Relaxed structures: amorphous Si68Ba32 oxide

A learned potential made each cell by melting and quenching, and DFT then relaxed it at 0 K.

A cell of the glass, with its volume free (Ba12O64Si26), relaxed in r2SCAN+rVV10:
102
Lattice="11.5681 0 0 0 11.5681 0 0 0 11.5681" pbc="T T T"
O 10.263 9.409 0.038
O 8.325 3.33 0.156
O 10.922 3.416 0.248
Si 0.958 3.658 0.238
Si 9.666 2.408 0.379
Si 4.596 4.4 0.619
O 4.214 2.822 0.734
O 1.21 5.195 0.673
O 2.927 0.446 1.011
O 6.152 4.61 0.964
O 1.681 2.698 1.319
O 2.204 7.535 1.278
O 6.264 9.705 1.311
Si 7.558 4.024 1.465
Ba 11.379 11.22 1.485
Si 3.113 1.945 1.583
O 3.678 5.32 1.563
Si 2.196 5.97 1.719
O 8.495 5.312 1.828
O 9.711 1.913 1.925
Ba 8.722 8.502 1.969
O 7.703 0.226 2.099
O 7.339 2.83 2.533
Si 6.568 10.647 2.556
Si 8.355 1.527 2.794
O 10.709 6.25 2.938
O 3.556 1.874 3.137
O 5.271 11.502 3.054
O 1.726 5.843 3.234
Si 9.208 5.641 3.358
O 10.527 9.788 3.499
O 0.601 0.863 3.648
O 7.254 9.789 3.728
Si 4.168 0.599 3.985
Si 0.395 6.376 4.037
O 8.418 6.856 4.021
O 9.176 4.273 4.122
O 8.753 1.387 4.304
O 2.915 11.162 4.289
O 0.718 7.967 4.377
O 5.369 4.834 4.721
Si 1.468 0.221 4.79
Si 11.306 9.246 4.781
Ba 6.148 7.539 4.891
Ba 11.051 2.892 4.981
O 0.074 5.504 5.305
O 4.749 1.005 5.445
O 0.781 10.424 5.424
Ba 7.178 3.2 5.456
Ba 8.68 10.827 5.678
O 1.814 1.421 5.897
Si 4.408 4.94 5.992
O 10.385 8.903 6.047
O 3.332 3.666 6.097
O 3.868 6.435 6.148
O 5.536 10.026 6.053
Ba 2.925 8.73 6.18
Si 5.624 11.56 6.489
O 6.98 0.811 6.677
Si 2.448 2.576 6.865
Ba 9.893 6.542 6.883
O 9.287 3.393 6.959
O 7.248 6.542 7.009
O 10.563 1.025 7.251
O 5.398 4.572 7.364
O 1.212 3.403 7.558
O 1.074 7.725 7.711
Si 9.787 2.242 7.947
O 2.52 10.695 7.928
O 5.015 0.07 8.036
O 3.197 1.828 8.103
Si 6.44 5.682 8.075
Ba 0.018 10.274 8.359
Si 3.47 0.247 8.485
O 8.577 1.598 8.886
O 5.409 6.683 8.941
Si 1.328 6.778 8.935
Si 0.543 3.837 8.957
O 0.253 5.479 9.025
O 2.78 5.997 8.959
O 10.686 3.099 9.103
O 7.312 4.84 9.134
Ba 6.012 2.462 9.248
O 10.043 8.08 9.214
O 8.959 10.503 9.574
Si 4.139 6.206 9.795
Si 8.502 0.443 10.047
O 3.681 0.216 10.119
O 1.45 3.46 10.272
O 1.331 7.663 10.341
Si 9.35 9.008 10.341
Ba 9.205 5.808 10.46
Ba 5.888 9.645 10.464
O 7.008 0.451 10.566
O 4.431 4.818 10.619
O 1.041 11.521 10.702
O 3.906 7.442 10.846
O 8.029 8.211 10.866
O 9.657 1.035 11.106
Si 2.523 11.286 11.158
Si 2.501 8.116 11.364
O 2.817 9.687 11.449

A cell of the glass, with its volume free (Ba12O64Si26), relaxed in r2SCAN+rVV10:
102
Lattice="11.5725 0 0 0 11.5725 0 0 0 11.5725" pbc="T T T"
O 4.852 4.228 0.045
O 10.876 1.595 0.268
O 7.469 4.667 0.309
Si 5.016 7.597 0.292
O 5.545 9.131 0.285
O 1.417 10.811 0.444
O 8.712 0.064 0.733
Si 8.137 3.287 0.703
Si 2.867 11.234 1.007
Si 11.031 3.106 1.059
O 7.165 2.205 1.417
O 9.507 3.433 1.554
Ba 3.242 3.453 1.73
Ba 0.913 8.23 1.67
O 8.769 6.764 1.751
O 4.999 7.239 1.852
O 3.388 9.912 1.88
O 2.78 0.948 1.951
O 0.467 3.018 2.275
Ba 7.929 9.195 2.461
O 2.663 6.157 2.592
Ba 0.158 0.296 2.806
O 6.201 0.203 2.916
Si 7.109 1.527 2.876
Si 3.966 6.951 3.074
Si 8.643 6.273 3.268
O 8.053 4.738 3.477
O 10.391 8.961 3.519
Si 3.163 9.864 3.495
O 8.566 1.164 3.591
O 6.432 2.7 3.766
O 10.194 6.262 3.905
O 3.608 8.34 3.867
O 1.656 10.181 3.885
O 4.935 6.148 4.096
Ba 0.97 4.979 4.247
O 7.79 7.269 4.171
O 4.1 10.945 4.264
Si 5.714 11.073 4.361
Si 7.311 3.822 4.547
Si 10.739 7.739 4.512
O 0.75 7.465 4.64
O 6.534 9.761 4.566
O 3.645 3.9 4.664
Si 8.974 1.483 5.164
Si 4.712 4.967 5.172
O 10.591 1.471 5.252
O 5.857 0.64 5.534
O 8.426 3.011 5.452
O 6.261 4.514 5.55
Ba 3.334 1.619 5.997
O 10.162 7.842 6.075
O 8.321 0.448 6.213
Ba 6.48 7.818 6.265
O 0.652 3.204 6.454
O 4.323 5.768 6.545
Ba 1.619 9.208 6.487
O 1.046 0.592 6.713
Si 11.46 1.692 6.697
Si 6.81 0.522 6.9
O 10.799 5.335 6.908
O 4.164 9.302 6.925
O 1.844 5.427 7.136
Si 10.001 6.771 7.302
Si 0.529 4.517 7.442
O 6.342 10.687 7.586
Si 3.384 5.075 7.679
O 8.511 6.407 7.714
O 6.636 1.795 7.817
O 3.539 3.505 7.821
O 10.539 1.885 7.967
Si 4.711 10.38 7.957
O 3.882 0.186 8.124
Ba 8.42 3.625 8.164
O 10.811 7.317 8.607
O 0.353 9.719 8.795
O 0.444 4.211 9.012
O 3.693 5.921 9.036
O 1.753 7.634 9.267
O 6.453 4.44 9.503
Si 0.244 8.299 9.501
O 4.831 9.686 9.454
Ba 1.033 0.404 9.557
Ba 4.803 2.265 9.673
O 9.243 0.049 10.001
Si 2.717 6.653 10.09
Si 1.12 4.115 10.499
O 6.613 11.237 10.708
O 2.007 2.828 10.755
Ba 9.021 6.837 10.797
O 8.605 2.476 10.902
O 1.867 5.517 10.884
Si 5.234 10.358 10.851
Si 8.164 10.724 10.948
Si 6.087 4.969 10.953
O 11.349 8.086 11.015
O 6.039 6.63 11.058
Si 9.441 1.107 11.235
O 3.524 7.49 11.225
O 8.327 9.195 11.156
O 4.057 11.365 11.393
O 11.357 4.188 11.474
